Relaxed structures: GaN/In0.125Al0.875N on In0.125Al0.875N(10−10)

Each layer is strained to the substrate's lattice, and an alloy is one quasirandom cell.

A superlattice of the two layers (Al28Ga32In4N64), relaxed in r2SCAN:
128
Lattice="10.126 0 0 0 6.314 0 0 0 22.0618" pbc="T T T"
N 5.723 1.575 0.839
N 5.723 4.739 0.839
Ga 3.776 1.548 0.938
N 0.65 1.558 0.92
Ga 8.844 1.57 0.909
Ga 8.844 4.744 0.909
N 0.65 4.756 0.92
Ga 3.776 4.766 0.938
Ga 6.306 0 1.831
Ga 1.246 3.157 1.84
N 3.188 3.157 1.849
Ga 6.306 3.157 1.815
N 8.241 3.157 1.843
Ga 1.251 0 1.881
N 3.186 0 1.914
N 8.235 0 1.861
N 0.644 0 3.711
Ga 3.789 0 3.735
N 5.719 0 3.683
Ga 8.841 0 3.706
N 0.652 3.157 3.689
Ga 3.782 3.157 3.701
N 5.715 3.157 3.671
Ga 8.845 3.157 3.694
Ga 1.25 1.579 4.638
Ga 6.316 1.581 4.63
N 8.244 1.582 4.646
Ga 1.25 4.735 4.638
Ga 6.316 4.733 4.63
N 8.244 4.732 4.646
N 3.183 1.584 4.655
N 3.183 4.73 4.655
N 0.648 1.573 6.475
Ga 3.787 1.576 6.495
N 5.717 1.576 6.479
Ga 8.844 1.577 6.494
N 0.648 4.741 6.475
Ga 3.787 4.738 6.495
N 5.717 4.738 6.479
Ga 8.844 4.737 6.494
Ga 1.251 0 7.427
N 3.185 0 7.446
Ga 6.317 0 7.433
Ga 1.253 3.157 7.395
N 3.185 3.157 7.423
Ga 6.317 3.157 7.422
N 8.244 3.157 7.437
N 8.249 0 7.45
N 0.648 3.157 9.213
N 0.663 0 9.28
Ga 3.777 0 9.298
N 5.714 0 9.284
Ga 8.849 0 9.303
Ga 3.787 3.157 9.257
N 5.72 3.157 9.269
Ga 8.844 3.157 9.283
Ga 1.253 1.612 10.187
N 3.202 1.6 10.238
Ga 6.319 1.583 10.223
Ga 1.253 4.702 10.187
N 3.201 4.714 10.238
Ga 6.319 4.731 10.223
N 8.249 1.583 10.254
N 8.249 4.731 10.254
Al 3.834 1.616 12.008
N 0.547 1.738 11.977
N 0.547 4.575 11.977
Al 3.834 4.698 12.008
N 5.729 1.59 12.1
Al 8.807 1.614 12.051
N 5.729 4.724 12.1
Al 8.807 4.699 12.051
N 3.31 0 12.736
In 1.206 0 12.912
Al 6.372 0 12.945
N 8.286 0 12.942
Al 1.245 3.157 12.953
N 3.179 3.157 12.958
Al 6.312 3.157 12.995
N 8.202 3.157 12.987
In 3.824 0 14.761
N 5.948 0 14.785
Al 8.8 0 14.8
N 0.628 3.157 14.768
Al 3.755 3.157 14.795
N 5.687 3.157 14.8
Al 8.848 3.157 14.776
N 0.578 0 14.916
Al 1.195 1.586 15.707
Al 6.367 1.6 15.69
N 8.252 1.602 15.686
Al 1.195 4.728 15.707
Al 6.367 4.714 15.69
N 8.252 4.712 15.686
N 3.092 1.693 15.756
N 3.092 4.621 15.756
N 0.556 1.45 17.454
Al 3.821 1.571 17.484
N 5.738 1.571 17.488
Al 8.811 1.555 17.497
Al 3.821 4.743 17.484
N 5.738 4.743 17.488
Al 8.811 4.759 17.497
N 0.556 4.864 17.454
N 3.331 3.157 18.283
Al 1.238 0 18.403
N 3.183 0 18.399
Al 6.306 0 18.407
N 8.2 0 18.412
In 1.223 3.157 18.45
Al 6.359 3.157 18.382
N 8.279 3.157 18.399
N 0.617 0 20.216
Al 3.76 0 20.23
N 5.684 0 20.219
Al 8.846 0 20.201
N 5.954 3.157 20.227
In 3.838 3.157 20.303
Al 8.793 3.157 20.256
N 0.566 3.157 20.458
Al 6.365 1.549 21.122
N 8.244 1.547 21.105
Al 6.365 4.766 21.122
N 8.244 4.767 21.105
N 3.07 1.435 21.201
Al 1.193 1.539 21.192
Al 1.193 4.776 21.192
N 3.07 4.88 21.201
